Relaxed crystal structures

AgCdGaTe3 (C222), relaxed in r2SCAN:
{"group": "C222", "cell": {"a": 6.332, "b": 18.798, "c": 6.485}, "sites": [["Cd", "2a", 0, 0, 0], ["Cd", "2c", 0.5, 0, 0.5], ["Ag", "4g", 0, 0.3279, 0], ["Ga", "4h", 0, 0.1687, 0.5], ["Te", "8l", 0.2418, 0.0903, 0.2541], ["Te", "4k", 0.25, 0.25, 0.7311]]}

CdAlBiTe (Pmn21), relaxed in r2SCAN:
{"group": "Pmn2_1", "cell": {"a": 4.537, "b": 9.109, "c": 6.477}, "sites": [["Al", "2a", 0, 0.1201, 0], ["Cd", "2a", 0, 0.6423, 0.0226], ["Bi", "2a", 0, 0.8832, 0.7397], ["Te", "2a", 0, 0.3718, 0.79]]}
